Relaxed surfaces of CaNi4O8 (R-3m)

Miller indices refer to the conventional cell with roughly a = 5.7 Å, c = 16.7 Å. A slab's termination, or an adsorbate's site, needn't be the most stable one. Unless it was free, the lattice is the bulk crystal's, which may come from another functional.

A (0001) slab with H2O added as an adsorbate (8 Ca, 2 H, 32 Ni and 65 O atoms, net moment 2 μB), relaxed in r2SCAN+U with the first 34 atoms held:
107
Lattice="5.6616 9.8063 0 -5.6616 9.8063 0 0 0 26.1842" pbc="T T F"
Ca -0.007 0.13 6.558
Ca -0.001 9.902 6.615
O -0.002 8.27 8.038
O -0.006 18.134 7.988
O -0.004 3.269 8.088
O -1.548 5.682 8.052
O 1.541 5.684 8.055
O -2.859 8.206 8.065
O 2.85 8.206 8.073
O -4.308 10.616 8.055
O -1.353 10.562 8.1
O 1.345 10.562 8.107
O 4.297 10.614 8.058
O -2.801 13.195 8.088
O -0.003 13.218 8.068
O 2.794 13.194 8.088
O -1.396 15.541 8.1
O 1.386 15.54 8.097
Ni -1.446 4.115 9.022
Ni 1.437 4.115 9.023
Ni -2.862 6.536 9.004
Ni -0.004 6.508 9.025
Ni 2.854 6.536 9.009
Ni -4.25 9.01 9.037
Ni 4.241 9.009 9.043
Ni -1.398 13.935 9.049
Ni 1.391 13.935 9.049
Ni -0.004 1.689 9.077
Ni -1.428 8.96 9.074
Ni 1.419 8.959 9.081
Ni -2.815 11.492 9.121
Ni -0.003 11.472 9.13
Ni 2.808 11.491 9.125
Ni -0.004 16.36 9.053
O -0.003 0.016 9.998
O -0.006 4.816 10.021
O -2.831 4.944 9.981
O 2.823 4.944 9.982
O -4.247 7.419 9.987
O -1.534 7.375 10.01
O 1.528 7.374 10.02
O 4.242 7.417 9.993
O -1.316 2.528 10.058
O 1.302 2.53 10.063
O -0.008 9.618 10.088
O -2.848 9.678 10.052
O 2.839 9.67 10.068
O -1.326 12.384 10.088
O 1.325 12.385 10.09
O -0.003 14.652 10.089
Ca -0.032 3.374 11.838
Ca -2.781 8.135 11.826
Ca 2.798 8.089 11.858
Ca 0.006 13.104 11.855
O -0.075 1.795 13.593
O -2.822 6.627 13.585
O -4.116 8.921 13.555
O -1.467 8.91 13.613
O 4.12 8.918 13.6
O -2.652 11.374 13.59
O -1.442 4.056 13.702
O 1.258 4.083 13.661
O -0.004 6.516 13.714
O 2.824 6.62 13.658
O 1.519 8.924 13.656
O 2.814 11.433 13.706
O 0.058 11.548 13.678
O -1.291 13.825 13.678
O 1.414 13.831 13.713
O 0.003 16.311 13.683
Ni 0.007 19.581 14.482
Ni 1.407 2.459 14.554
Ni -4.235 7.349 14.595
Ni -1.422 7.343 14.63
Ni -2.794 9.783 14.561
Ni 0.016 9.77 14.644
Ni 2.836 9.764 14.624
Ni -1.379 12.236 14.638
Ni 4.223 12.268 14.646
Ni 2.818 14.724 14.632
Ni -1.397 17.137 14.639
Ni -0.048 4.924 14.693
Ni 2.823 4.908 14.654
Ni 1.397 7.325 14.673
Ni 1.428 12.247 14.692
Ni 0.021 14.713 14.675
O -2.841 8.176 15.543
O -4.16 10.628 15.523
O 0.029 17.892 15.547
O -1.461 5.756 15.588
O 1.29 5.753 15.635
O -0.024 8.047 15.618
O 2.847 8.165 15.593
O 4.206 10.64 15.604
O -2.81 12.942 15.62
O 0.022 13.067 15.642
O -1.297 15.572 15.611
O 1.428 15.565 15.565
O -0.14 3.315 15.673
O -1.505 10.646 15.652
O 1.528 10.654 15.701
O 2.826 12.957 15.72
H -0.032 2.592 17.032
H 0.016 1.077 17.101
Ca -2.984 11.417 17.124
Ca 2.988 11.392 17.204
O 0.026 1.833 17.72

A (0001) slab with H2O added as an adsorbate (8 Ca, 2 H, 32 Ni and 65 O atoms, net moment 2 μB), relaxed in r2SCAN+U with the first 34 atoms held:
107
Lattice="5.6616 9.8063 0 -5.6616 9.8063 0 0 0 26.1842" pbc="T T F"
Ca -0.007 0.13 6.558
Ca -0.001 9.902 6.615
O -0.002 8.27 8.038
O -0.006 18.134 7.988
O -0.004 3.269 8.088
O -1.548 5.682 8.052
O 1.541 5.684 8.055
O -2.859 8.206 8.065
O 2.85 8.206 8.073
O -4.308 10.616 8.055
O -1.353 10.562 8.1
O 1.345 10.562 8.107
O 4.297 10.614 8.058
O -2.801 13.195 8.088
O -0.003 13.218 8.068
O 2.794 13.194 8.088
O -1.396 15.541 8.1
O 1.386 15.54 8.097
Ni -1.446 4.115 9.022
Ni 1.437 4.115 9.023
Ni -2.862 6.536 9.004
Ni -0.004 6.508 9.025
Ni 2.854 6.536 9.009
Ni -4.25 9.01 9.037
Ni 4.241 9.009 9.043
Ni -1.398 13.935 9.049
Ni 1.391 13.935 9.049
Ni -0.004 1.689 9.077
Ni -1.428 8.96 9.074
Ni 1.419 8.959 9.081
Ni -2.815 11.492 9.121
Ni -0.003 11.472 9.13
Ni 2.808 11.491 9.125
Ni -0.004 16.36 9.053
O -0.003 0.016 9.999
O -0.005 4.81 10.028
O -2.831 4.944 9.98
O 2.823 4.944 9.982
O -4.251 7.417 9.984
O -1.541 7.378 10.017
O 1.533 7.376 10.024
O 4.246 7.415 9.989
O -1.315 2.526 10.06
O 1.303 2.528 10.063
O -0.007 9.619 10.085
O -2.849 9.678 10.054
O 2.841 9.669 10.068
O -1.326 12.386 10.088
O 1.325 12.386 10.087
O -0.003 14.66 10.082
Ca -0.026 3.333 11.848
Ca -2.865 8.122 11.826
Ca 0.015 13.156 11.836
Ca 2.857 8.078 11.857
O 0.021 11.537 13.55
O -2.832 6.622 13.572
O -4.148 8.949 13.636
O -1.518 8.902 13.572
O 1.559 8.884 13.598
O 4.181 8.915 13.649
O 1.492 13.785 13.608
O 0.008 1.753 13.694
O -1.389 4.015 13.706
O 1.312 4.008 13.678
O 0.011 6.48 13.684
O 2.872 6.605 13.662
O 2.903 11.396 13.674
O -2.819 11.456 13.675
O -1.284 13.845 13.69
O 0.007 16.433 13.658
Ni 0.025 9.738 14.502
Ni -2.806 4.875 14.586
Ni -1.412 7.322 14.594
Ni 1.418 7.313 14.64
Ni -4.227 7.351 14.611
Ni -2.807 9.782 14.597
Ni 2.861 9.765 14.635
Ni -1.368 12.229 14.603
Ni 1.465 12.199 14.553
Ni 0.084 14.702 14.626
Ni -1.383 17.184 14.648
Ni -0.01 4.885 14.676
Ni 2.822 4.888 14.656
Ni -5.64 9.793 14.678
Ni -4.231 12.249 14.671
Ni 4.246 12.213 14.706
O -2.796 8.17 15.545
O 1.461 15.526 15.522
O 0.014 3.24 15.641
O -1.432 5.724 15.55
O 1.31 5.743 15.618
O -0.01 8.044 15.551
O 2.834 8.158 15.592
O -1.433 10.623 15.559
O 1.483 10.617 15.557
O 4.164 10.635 15.647
O 0.083 12.916 15.601
O 0.043 17.855 15.625
O -4.093 10.659 15.67
O -2.77 12.943 15.659
O 2.781 12.902 15.673
O -1.327 15.626 15.7
H -1.098 15.895 16.596
Ca -2.563 11.397 17.252
Ca 1.265 11.957 17.276
O -0.646 11.731 18.474
H -0.656 11.745 19.434

A (0001) slab (8 Ca, 32 Ni and 64 O atoms, net moment 2 μB), relaxed in r2SCAN+U with the first 34 atoms held:
104
Lattice="5.6616 9.8063 0 -5.6616 9.8063 0 0 0 26.1842" pbc="T T F"
Ca -0.007 0.13 6.558
Ca -0.001 9.902 6.615
O -0.002 8.27 8.038
O -0.006 18.134 7.988
O -0.004 3.269 8.088
O -1.548 5.682 8.052
O 1.541 5.684 8.055
O -2.859 8.206 8.065
O 2.85 8.206 8.073
O -4.308 10.616 8.055
O -1.353 10.562 8.1
O 1.345 10.562 8.107
O 4.297 10.614 8.058
O -2.801 13.195 8.088
O -0.003 13.218 8.068
O 2.794 13.194 8.088
O -1.396 15.541 8.1
O 1.386 15.54 8.097
Ni -1.446 4.115 9.022
Ni 1.437 4.115 9.023
Ni -2.862 6.536 9.004
Ni -0.004 6.508 9.025
Ni 2.854 6.536 9.009
Ni -4.25 9.01 9.037
Ni 4.241 9.009 9.043
Ni -1.398 13.935 9.049
Ni 1.391 13.935 9.049
Ni -0.004 1.689 9.077
Ni -1.428 8.96 9.074
Ni 1.419 8.959 9.081
Ni -2.815 11.492 9.121
Ni -0.003 11.472 9.13
Ni 2.808 11.491 9.125
Ni -0.004 16.36 9.053
O -0.003 0.017 9.999
O -0.005 4.814 10.025
O -2.831 4.944 9.981
O 2.823 4.943 9.982
O -4.251 7.417 9.982
O -1.539 7.377 10.015
O 1.532 7.375 10.022
O 4.246 7.415 9.988
O -1.315 2.527 10.06
O 1.303 2.529 10.063
O -0.007 9.619 10.086
O -2.849 9.676 10.054
O 2.841 9.67 10.066
O -1.325 12.386 10.091
O 1.324 12.387 10.091
O -0.003 14.656 10.086
Ca -0.022 3.355 11.833
Ca -2.861 8.108 11.82
Ca 2.861 8.079 11.851
Ca 0.009 13.146 11.863
O -0.024 1.765 13.64
O -2.829 6.611 13.568
O 2.838 6.61 13.632
O -4.147 8.943 13.579
O -1.524 8.911 13.582
O 1.532 8.905 13.607
O 4.138 8.941 13.602
O 0.02 11.535 13.643
O 0.011 16.466 13.607
O -1.427 4.018 13.703
O 1.303 4.021 13.676
O -0.005 6.484 13.683
O -2.846 11.448 13.664
O 2.84 11.428 13.698
O -1.314 13.778 13.692
O 1.403 13.792 13.73
Ni 1.399 2.445 14.632
Ni -1.424 7.324 14.6
Ni 1.405 7.312 14.635
Ni 0 9.737 14.565
Ni 2.832 9.746 14.604
Ni -2.833 9.768 14.576
Ni -1.391 12.218 14.642
Ni 2.817 14.707 14.619
Ni -1.382 17.143 14.624
Ni 1.417 17.155 14.587
Ni 0 19.572 14.565
Ni -0.025 4.898 14.671
Ni 1.407 12.206 14.675
Ni 4.236 12.238 14.661
Ni -2.815 14.717 14.655
Ni 0.019 14.703 14.68
O -2.817 8.17 15.538
O 1.455 15.581 15.547
O -0.012 3.235 15.621
O -1.434 5.737 15.56
O 1.302 5.746 15.607
O -0.023 8.036 15.569
O 2.821 8.156 15.577
O -4.17 10.639 15.62
O -1.491 10.594 15.617
O 1.479 10.59 15.641
O 4.181 10.632 15.645
O -1.299 15.6 15.598
O 0.03 17.869 15.57
O -2.829 12.938 15.662
O 0 12.862 15.693
O 2.822 12.921 15.717
Ca 2.801 11.303 17.138
Ca -2.796 11.35 17.104

A (0001) slab with NH3 added as an adsorbate (8 Ca, 3 H, 1 N, 32 Ni and 64 O atoms), relaxed in r2SCAN+U with the first 34 atoms held:
108
Lattice="5.6616 9.8063 0 -5.6616 9.8063 0 0 0 26.1842" pbc="T T F"
Ca -0.007 0.13 6.558
Ca -0.001 9.902 6.615
O -0.002 8.27 8.038
O -0.006 18.134 7.988
O -0.004 3.269 8.088
O -1.548 5.682 8.052
O 1.541 5.684 8.055
O -2.859 8.206 8.065
O 2.85 8.206 8.073
O -4.308 10.616 8.055
O -1.353 10.562 8.1
O 1.345 10.562 8.107
O 4.297 10.614 8.058
O -2.801 13.195 8.088
O -0.003 13.218 8.068
O 2.794 13.194 8.088
O -1.396 15.541 8.1
O 1.386 15.54 8.097
Ni -1.446 4.115 9.022
Ni 1.437 4.115 9.023
Ni -2.862 6.536 9.004
Ni -0.004 6.508 9.025
Ni 2.854 6.536 9.009
Ni -4.25 9.01 9.037
Ni 4.241 9.009 9.043
Ni -1.398 13.935 9.049
Ni 1.391 13.935 9.049
Ni -0.004 1.689 9.077
Ni -1.428 8.96 9.074
Ni 1.419 8.959 9.081
Ni -2.815 11.492 9.121
Ni -0.003 11.472 9.13
Ni 2.808 11.491 9.125
Ni -0.004 16.36 9.053
O -0.002 0.016 9.999
O -0.005 4.812 10.025
O -2.831 4.944 9.98
O 2.823 4.944 9.982
O -4.251 7.417 9.985
O -1.54 7.378 10.016
O 1.53 7.375 10.022
O 4.243 7.416 9.992
O -1.317 2.526 10.057
O 1.305 2.528 10.058
O -0.007 9.618 10.086
O -2.849 9.678 10.052
O 2.84 9.67 10.068
O -1.325 12.386 10.09
O 1.325 12.387 10.09
O -0.003 14.656 10.086
Ca -0.013 3.331 11.826
Ca -2.847 8.133 11.823
Ca 2.822 8.091 11.862
Ca 0.012 13.14 11.858
O -0.051 1.743 13.612
O -2.838 6.629 13.582
O -4.183 8.897 13.594
O -1.532 8.927 13.588
O 1.52 8.92 13.634
O 4.122 8.91 13.641
O -2.987 11.365 13.586
O 0.063 11.588 13.644
O -1.414 4.03 13.671
O 1.296 4.024 13.651
O -0.005 6.512 13.688
O 2.83 6.617 13.663
O 2.832 11.419 13.694
O -1.265 13.871 13.689
O 1.432 13.855 13.701
O -0.001 16.318 13.71
Ni 1.371 2.427 14.595
Ni -2.819 4.912 14.609
Ni -1.427 7.345 14.607
Ni -2.87 9.776 14.564
Ni -0.01 9.784 14.572
Ni 2.821 9.765 14.633
Ni 4.238 12.241 14.639
Ni -1.405 12.255 14.603
Ni 1.42 17.142 14.624
Ni -0.026 19.564 14.58
Ni -0.023 4.902 14.654
Ni 2.834 4.909 14.654
Ni 1.393 7.327 14.655
Ni 1.438 12.266 14.666
Ni 0.045 14.717 14.698
Ni -1.402 17.126 14.671
O -2.83 8.17 15.55
O -0.024 3.249 15.599
O -1.431 5.74 15.554
O 1.291 5.748 15.611
O -0.033 8.063 15.578
O 2.818 8.161 15.604
O -4.204 10.636 15.603
O -1.532 10.625 15.586
O 1.475 10.659 15.65
O 4.169 10.656 15.65
O -2.879 12.941 15.617
O -1.291 15.556 15.643
O 1.466 15.554 15.587
O 0.022 17.857 15.603
O 2.872 12.957 15.675
O 0.151 13.13 15.7
Ca -2.839 11.386 17.071
Ca 2.784 11.415 17.205
H 0.946 13.439 17.392
H 2.246 14.189 17.923
N 1.63 13.415 18.17
H 1.139 13.709 19.006

A (0001) slab with NH3 added as an adsorbate (8 Ca, 3 H, 1 N, 32 Ni and 64 O atoms, net moment 2 μB), relaxed in r2SCAN+U with the first 34 atoms held:
108
Lattice="5.6616 9.8063 0 -5.6616 9.8063 0 0 0 26.1842" pbc="T T F"
Ca -0.007 0.13 6.558
Ca -0.001 9.902 6.615
O -0.002 8.27 8.038
O -0.006 18.134 7.988
O -0.004 3.269 8.088
O -1.548 5.682 8.052
O 1.541 5.684 8.055
O -2.859 8.206 8.065
O 2.85 8.206 8.073
O -4.308 10.616 8.055
O -1.353 10.562 8.1
O 1.345 10.562 8.107
O 4.297 10.614 8.058
O -2.801 13.195 8.088
O -0.003 13.218 8.068
O 2.794 13.194 8.088
O -1.396 15.541 8.1
O 1.386 15.54 8.097
Ni -1.446 4.115 9.022
Ni 1.437 4.115 9.023
Ni -2.862 6.536 9.004
Ni -0.004 6.508 9.025
Ni 2.854 6.536 9.009
Ni -4.25 9.01 9.037
Ni 4.241 9.009 9.043
Ni -1.398 13.935 9.049
Ni 1.391 13.935 9.049
Ni -0.004 1.689 9.077
Ni -1.428 8.96 9.074
Ni 1.419 8.959 9.081
Ni -2.815 11.492 9.121
Ni -0.003 11.472 9.13
Ni 2.808 11.491 9.125
Ni -0.004 16.36 9.053
O -0.003 0.017 9.998
O -0.005 4.816 10.021
O -2.831 4.944 9.981
O 2.823 4.944 9.983
O -4.25 7.417 9.984
O -1.537 7.376 10.012
O 1.53 7.375 10.022
O 4.243 7.416 9.992
O -1.314 2.529 10.06
O 1.305 2.528 10.06
O -0.007 9.618 10.086
O -2.848 9.674 10.056
O 2.84 9.669 10.069
O -1.327 12.385 10.088
O 1.323 12.387 10.092
O -0.003 14.657 10.086
Ca 0.001 3.368 11.827
Ca -2.826 8.103 11.839
Ca -0.014 13.142 11.846
Ca 2.823 8.08 11.858
O -0.024 1.778 13.599
O -2.836 6.589 13.593
O -4.161 8.858 13.581
O -1.504 8.864 13.592
O 1.52 8.915 13.632
O 4.134 8.912 13.628
O -2.823 11.637 13.587
O 0.013 11.576 13.635
O -1.419 4.028 13.689
O 1.297 4.078 13.659
O 0.006 6.502 13.7
O 2.838 6.629 13.675
O 2.824 11.425 13.689
O 1.41 13.834 13.706
O -1.298 13.875 13.683
O -0.008 16.308 13.713
Ni -2.833 9.783 14.536
Ni 0.012 19.571 14.537
Ni 1.41 2.483 14.589
Ni -1.432 7.31 14.627
Ni -0.022 9.761 14.571
Ni 2.828 9.756 14.613
Ni 4.246 12.241 14.637
Ni -1.415 12.285 14.621
Ni 2.829 14.696 14.631
Ni 1.433 17.119 14.631
Ni -0.027 4.906 14.673
Ni 2.83 4.929 14.676
Ni 1.39 7.328 14.667
Ni 1.411 12.241 14.653
Ni 0.024 14.712 14.691
Ni -1.392 17.137 14.675
O -4.184 10.688 15.53
O -0.024 3.235 15.603
O -1.439 5.708 15.581
O 1.283 5.759 15.634
O -2.826 8.027 15.602
O -0.038 8.052 15.596
O 2.83 8.176 15.606
O 1.473 10.635 15.637
O 4.192 10.637 15.627
O -1.498 10.682 15.581
O -2.845 12.965 15.646
O 0.023 13.043 15.628
O 1.441 15.521 15.593
O -1.288 15.57 15.647
O 0.041 17.874 15.606
O 2.834 12.925 15.697
Ca -2.883 11.279 17.126
Ca 2.835 11.326 17.128
H -3.182 8.512 17.354
H -4.665 8.963 17.628
N -3.729 9.088 18.02
H -3.722 8.581 18.899

A (0001) slab (8 Ca, 32 Ni and 64 O atoms, net moment 2 μB), relaxed in r2SCAN+U with the first 34 atoms held:
104
Lattice="5.6616 9.8063 0 -5.6616 9.8063 0 0 0 26.1842" pbc="T T F"
Ca -0.007 0.13 6.558
Ca -0.001 9.902 6.615
O -0.002 8.27 8.038
O -0.006 18.134 7.988
O -0.004 3.269 8.088
O -1.548 5.682 8.052
O 1.541 5.684 8.055
O -2.859 8.206 8.065
O 2.85 8.206 8.073
O -4.308 10.616 8.055
O -1.353 10.562 8.1
O 1.345 10.562 8.107
O 4.297 10.614 8.058
O -2.801 13.195 8.088
O -0.003 13.218 8.068
O 2.794 13.194 8.088
O -1.396 15.541 8.1
O 1.386 15.54 8.097
Ni -1.446 4.115 9.022
Ni 1.437 4.115 9.023
Ni -2.862 6.536 9.004
Ni -0.004 6.508 9.025
Ni 2.854 6.536 9.009
Ni -4.25 9.01 9.037
Ni 4.241 9.009 9.043
Ni -1.398 13.935 9.049
Ni 1.391 13.935 9.049
Ni -0.004 1.689 9.077
Ni -1.428 8.96 9.074
Ni 1.419 8.959 9.081
Ni -2.815 11.492 9.121
Ni -0.003 11.472 9.13
Ni 2.808 11.491 9.125
Ni -0.004 16.36 9.053
O -0.002 0.016 9.998
O -0.005 4.814 10.024
O -2.831 4.945 9.981
O 2.823 4.943 9.982
O -4.25 7.418 9.987
O -1.538 7.377 10.015
O 1.529 7.374 10.02
O 4.243 7.416 9.992
O -1.315 2.528 10.06
O 1.303 2.53 10.063
O -0.008 9.618 10.087
O -2.848 9.676 10.055
O 2.84 9.672 10.064
O -1.326 12.384 10.089
O 1.327 12.386 10.086
O -0.003 14.655 10.087
Ca -0.027 3.359 11.85
Ca -2.829 8.117 11.825
Ca 0.025 13.119 11.84
Ca 2.806 8.105 11.855
O 0.018 1.787 13.642
O -2.83 6.622 13.59
O 2.83 6.623 13.647
O -4.149 8.928 13.603
O -1.531 8.921 13.608
O 1.493 8.895 13.612
O 4.126 8.919 13.607
O 2.685 11.344 13.62
O -0.015 11.55 13.628
O -1.386 4.072 13.705
O 1.315 4.051 13.678
O -0.015 6.514 13.703
O -2.822 11.447 13.665
O -1.301 13.838 13.668
O 1.415 13.822 13.679
O 0.013 16.314 13.686
Ni 1.408 2.479 14.636
Ni -2.821 4.897 14.612
Ni -1.426 7.332 14.625
Ni -2.839 9.786 14.593
Ni -0.018 9.756 14.573
Ni 2.799 9.752 14.592
Ni 1.398 12.218 14.629
Ni 4.237 12.246 14.634
Ni -1.4 12.26 14.626
Ni -1.398 17.139 14.643
Ni 1.421 17.144 14.614
Ni -0.01 19.586 14.565
Ni 0 4.912 14.697
Ni 2.841 4.931 14.665
Ni 1.395 7.325 14.655
Ni 0.03 14.709 14.66
O -1.433 5.739 15.581
O 1.317 5.771 15.638
O -0.03 8.052 15.594
O -2.841 8.179 15.556
O 2.834 8.151 15.587
O 1.454 10.626 15.631
O 4.147 10.607 15.614
O -4.179 10.659 15.621
O -1.502 10.653 15.63
O 0 13.056 15.61
O 1.443 15.535 15.554
O -1.281 15.569 15.612
O 0.023 17.869 15.575
O 0.13 3.319 15.686
O 2.793 12.923 15.668
O -2.802 12.978 15.652
Ca 2.839 11.336 17.104
Ca -2.859 11.424 17.108

A (0001) slab with C added as an adsorbate (1 C, 4 Ca, 16 Ni and 32 O atoms, net moment 1.8 μB), relaxed in RPBE with the first 35 atoms held:
53
Lattice="5.7979 0 0 0 10.0408 0 0 0 26.3243" pbc="T T F"
Ca 0 0.118 6.589
O 0 8.507 7.991
O 1.4 0.855 8.061
O 4.398 0.855 8.061
O 2.899 8.377 8.057
O 0 3.373 8.152
O 2.899 3.456 8.171
O 1.433 5.85 8.163
O 4.365 5.85 8.163
Ni 2.899 6.705 9.044
Ni 1.454 9.225 9.048
Ni 4.344 9.225 9.048
Ni 0 1.724 9.117
Ni 2.899 1.737 9.149
Ni 1.446 4.216 9.118
Ni 4.352 4.216 9.118
Ni 0 6.693 9.111
O 0 0.026 10.03
O 1.473 7.588 10.021
O 4.325 7.588 10.021
O 1.364 2.576 10.13
O 4.434 2.576 10.13
O 2.899 5.07 10.056
O 2.899 9.944 10.063
O 0 4.93 10.159
Ca 0 3.352 11.944
Ca 2.899 8.354 11.881
O 2.899 6.776 13.665
O 1.535 9.129 13.694
O 4.263 9.129 13.694
O 2.899 1.638 13.795
O 0 1.762 13.761
O 1.426 4.117 13.803
O 4.372 4.117 13.803
O 0 6.635 13.768
Ni 2.899 5.004 14.72
Ni 1.454 7.493 14.701
Ni 4.344 7.493 14.701
Ni 0 9.98 14.692
Ni 2.899 9.99 14.711
Ni 1.454 2.473 14.778
Ni 4.344 2.473 14.777
Ni 0 4.998 14.775
O 0 8.276 15.634
O 1.51 0.813 15.737
O 4.286 0.813 15.736
O 0 3.31 15.742
O 1.466 5.855 15.652
O 4.331 5.855 15.652
O 2.899 8.335 15.658
O 2.899 3.183 15.811
Ca 2.906 1.537 17.433
C 3.185 1.545 19.896

A (0001) slab with C added as an adsorbate (1 C, 4 Ca, 16 Ni and 32 O atoms, net moment 0.1 μB), relaxed in RPBE with the first 35 atoms held:
53
Lattice="5.7979 0 0 0 10.0408 0 0 0 26.3243" pbc="T T F"
Ca 0 0.118 6.589
O 0 8.507 7.991
O 1.4 0.855 8.061
O 4.398 0.855 8.061
O 2.899 8.377 8.057
O 0 3.373 8.152
O 2.899 3.456 8.171
O 1.433 5.85 8.163
O 4.365 5.85 8.163
Ni 2.899 6.705 9.044
Ni 1.454 9.225 9.048
Ni 4.344 9.225 9.048
Ni 0 1.724 9.117
Ni 2.899 1.737 9.149
Ni 1.446 4.216 9.118
Ni 4.352 4.216 9.118
Ni 0 6.693 9.111
O 0 0.026 10.03
O 1.473 7.588 10.021
O 4.325 7.588 10.021
O 1.364 2.576 10.13
O 4.434 2.576 10.13
O 2.899 5.07 10.056
O 2.899 9.944 10.063
O 0 4.93 10.159
Ca 0 3.352 11.944
Ca 2.899 8.354 11.881
O 2.899 6.776 13.665
O 1.535 9.129 13.694
O 4.263 9.129 13.694
O 2.899 1.638 13.795
O 0 1.762 13.761
O 1.426 4.117 13.803
O 4.372 4.117 13.803
O 0 6.635 13.768
Ni 0 0.034 14.377
Ni 2.899 0.019 14.622
Ni 2.899 4.993 14.692
Ni 1.477 7.504 14.727
Ni 4.321 7.504 14.727
Ni 1.464 2.386 14.798
Ni 4.334 2.386 14.798
Ni 0 4.963 14.781
O 1.476 5.828 15.654
O 4.322 5.828 15.654
O 2.899 8.365 15.663
O 0 3.212 15.77
O 2.899 2.807 15.985
O 0 8.618 15.979
C 0 9.367 17.122
Ca 2.899 0.95 17.405
O 1.116 9.723 17.622
O 4.682 9.723 17.622
